Relaxed structures from a DFT study of interstitial H in GaAs (F-43m)

They can include metastable forms, forms that only their symmetry keeps from distorting, and reference structures, such as a clean host or a free molecule. Many lattices were held, and may come from another functional. Learned potentials proposed many of the starting structures, and made any amorphous part.

A supercell with the defect (108 As, 108 Ga and 1 H atoms, net moment 1 μB), relaxed in HSE06:
217
Lattice="0 0 -17.0037 17.0042 0 0 0 -17.0043 0" pbc="T T T"
Ga 0.003 -17.002 -17.002
Ga 11.341 -16.995 -16.998
Ga 14.172 -14.164 -17.001
Ga 14.214 -8.501 -16.96
Ga 0.01 -5.664 -16.997
Ga 11.346 -5.659 -16.989
Ga 2.84 -2.832 -17.001
Ga 8.506 -2.793 -16.96
Ga 14.176 -2.829 -16.998
As 1.418 -15.586 -15.586
As 7.085 -15.587 -15.588
As 12.757 -15.581 -15.584
As 4.251 -12.753 -15.59
As 9.92 -12.752 -15.588
As 15.588 -12.75 -15.586
As 1.417 -9.919 -15.588
As 7.086 -9.918 -15.589
As 12.755 -9.919 -15.586
As 4.252 -7.085 -15.588
As 9.921 -7.082 -15.586
As 15.614 -7.076 -15.56
As 1.423 -4.247 -15.583
As 7.084 -4.249 -15.586
As 12.762 -4.242 -15.573
As 4.254 -1.416 -15.585
As 9.928 -1.39 -15.561
As 15.591 -1.413 -15.583
Ga 8.501 -16.995 -14.159
Ga 14.172 -17.002 -14.167
Ga 0 -14.17 -14.17
Ga 5.665 -14.173 -14.175
Ga 11.337 -14.167 -14.17
Ga 2.832 -11.339 -14.175
Ga 8.501 -11.338 -14.172
Ga 14.169 -11.337 -14.168
Ga 0.011 -8.504 -14.158
Ga 5.667 -8.503 -14.172
Ga 11.338 -8.503 -14.17
Ga 2.837 -5.668 -14.169
Ga 8.501 -5.666 -14.17
Ga 14.177 -5.664 -14.16
Ga 0.003 -2.832 -14.167
Ga 5.668 -2.836 -14.169
Ga 11.34 -2.827 -14.16
Ga 2.834 -0.001 -14.17
As 4.251 -15.589 -12.754
As 9.923 -15.588 -12.755
As 15.588 -15.586 -12.752
As 1.416 -12.753 -12.754
As 7.082 -12.759 -12.76
As 12.754 -12.753 -12.752
As 4.246 -9.922 -12.76
As 9.919 -9.921 -12.755
As 15.586 -9.919 -12.753
As 1.417 -7.082 -12.753
As 7.084 -7.085 -12.755
As 12.754 -7.085 -12.752
As 4.252 -4.251 -12.752
As 9.919 -4.25 -12.753
As 1.418 -1.416 -12.751
As 7.085 -1.419 -12.753
As 15.591 -4.247 -12.746
As 12.757 -1.414 -12.747
Ga 8.498 -14.188 -11.352
Ga 2.831 -14.174 -11.339
Ga 14.169 -14.171 -11.335
Ga 5.661 -11.344 -11.348
Ga 11.336 -11.338 -11.338
Ga 16.999 -11.339 -11.338
Ga 2.82 -8.508 -11.349
Ga 8.495 -8.51 -11.342
Ga 14.17 -8.503 -11.335
Ga 0.001 -5.668 -11.332
Ga 5.668 -5.669 -11.337
Ga 11.337 -5.667 -11.338
Ga 2.834 -2.837 -11.335
Ga 8.502 -2.835 -11.335
Ga 14.173 -2.832 -11.33
Ga 0 -0.001 -11.335
Ga 5.665 -0.007 -11.338
Ga 11.337 0.001 -11.333
As 9.921 -12.784 -9.95
As 1.416 -15.589 -9.919
As 7.082 -15.595 -9.925
As 12.754 -15.587 -9.918
As 4.246 -12.758 -9.923
As 15.584 -12.753 -9.919
As 1.409 -9.922 -9.924
As 7.074 -9.931 -9.933
As 12.751 -9.918 -9.918
As 4.225 -7.084 -9.945
As 9.915 -7.089 -9.93
As 15.586 -7.085 -9.918
As 1.418 -4.251 -9.918
As 7.086 -4.253 -9.917
As 12.752 -4.251 -9.917
As 4.251 -1.421 -9.919
As 9.92 -1.417 -9.919
As 15.589 -1.416 -9.916
Ga 8.49 -11.389 -8.553
Ga 5.66 -14.184 -8.51
Ga 11.336 -14.173 -8.503
Ga 16.999 -14.173 -8.504
Ga 2.822 -11.344 -8.509
Ga 14.168 -11.336 -8.501
Ga 5.624 -8.515 -8.546
Ga 11.321 -8.505 -8.509
Ga 17.002 -8.503 -8.503
Ga 2.833 -5.67 -8.502
Ga 8.501 -5.682 -8.506
Ga 14.168 -5.67 -8.5
Ga 0.001 -2.836 -8.502
Ga 5.669 -2.837 -8.501
Ga 11.335 -2.834 -8.5
Ga 2.832 -0.007 -8.505
Ga 8.501 -0.002 -8.504
Ga 14.169 0 -8.502
As 9.91 -9.99 -7.158
As 4.245 -15.595 -7.088
As 9.919 -15.59 -7.087
As 15.586 -15.588 -7.085
As 1.41 -12.759 -7.088
As 7.073 -12.769 -7.097
As 12.751 -12.752 -7.084
As 4.237 -9.931 -7.096
As 15.585 -9.918 -7.084
As 1.415 -7.085 -7.086
As 7.022 -7.093 -7.147
As 12.746 -7.09 -7.083
As 4.253 -4.253 -7.084
As 9.916 -4.254 -7.084
As 15.588 -4.249 -7.086
As 1.416 -1.419 -7.085
As 7.086 -1.418 -7.084
As 12.756 -1.416 -7.085
Ga 8.305 -8.711 -5.865
Ga 0.011 -16.995 -5.669
Ga 2.818 -14.187 -5.672
Ga 8.495 -14.177 -5.675
Ga 14.17 -14.17 -5.668
Ga 5.617 -11.388 -5.68
Ga 11.321 -11.341 -5.671
Ga 17.002 -11.338 -5.669
Ga 2.828 -8.51 -5.675
Ga 14.172 -8.499 -5.664
Ga 0 -5.666 -5.669
Ga 5.664 -5.682 -5.669
Ga 11.428 -5.574 -5.679
Ga 2.835 -2.835 -5.668
Ga 8.506 -2.831 -5.664
Ga 14.214 -2.793 -5.664
Ga 5.666 -0.002 -5.669
Ga 11.339 0 -5.669
H 9.284 -7.767 -4.886
As 7.083 -15.59 -4.251
As 12.754 -15.586 -4.251
As 9.914 -12.762 -4.256
As 15.585 -12.752 -4.25
As 7.012 -9.99 -4.26
As 1.414 -9.921 -4.251
As 12.745 -9.915 -4.255
As 4.24 -7.088 -4.255
As 7.086 -4.254 -4.254
As 1.417 -4.25 -4.251
As 4.251 -1.417 -4.251
As 1.414 -15.588 -4.247
As 4.22 -12.784 -4.249
As 15.588 -7.082 -4.249
As 12.816 -4.189 -4.24
As 9.922 -1.415 -4.248
As 15.613 -1.39 -4.242
As 10.254 -6.743 -3.916
Ga 14.176 -16.995 -2.829
Ga 0 -14.167 -2.833
Ga 5.667 -14.173 -2.835
Ga 11.337 -14.171 -2.833
Ga 2.831 -11.338 -2.835
Ga 8.499 -11.341 -2.849
Ga 14.167 -11.333 -2.836
Ga 0 -8.503 -2.832
Ga 5.661 -8.505 -2.849
Ga 2.832 -5.667 -2.833
Ga 14.185 -5.659 -2.823
Ga 0.009 -2.827 -2.83
Ga 5.669 -2.834 -2.835
Ga 11.345 -2.821 -2.825
Ga 2.837 0.001 -2.833
Ga 8.501 0 -2.831
Ga 11.43 -8.508 -2.74
Ga 8.491 -5.574 -2.742
As 4.252 -15.587 -1.416
As 9.919 -15.586 -1.416
As 15.59 -15.581 -1.413
As 1.417 -12.753 -1.416
As 7.086 -12.752 -1.419
As 12.752 -12.751 -1.418
As 4.252 -9.918 -1.419
As 9.915 -9.915 -1.425
As 15.588 -9.919 -1.415
As 1.417 -7.085 -1.416
As 7.086 -7.09 -1.424
As 12.819 -7.075 -1.351
As 4.253 -4.251 -1.418
As 9.93 -4.189 -1.355
As 15.6 -4.242 -1.408
As 1.423 -1.414 -1.413
As 7.085 -1.416 -1.414
As 12.762 -1.404 -1.408
Ga 2.834 -14.171 -0.001
Ga 8.501 -14.17 0
Ga 0.001 -11.337 -0.001
Ga 5.669 -11.336 -0.003
Ga 11.334 -11.333 -0.003
Ga 2.835 -8.503 0
Ga 8.506 -8.499 0.002
Ga 5.67 -5.67 -0.002
Ga 5.668 0 -0.001
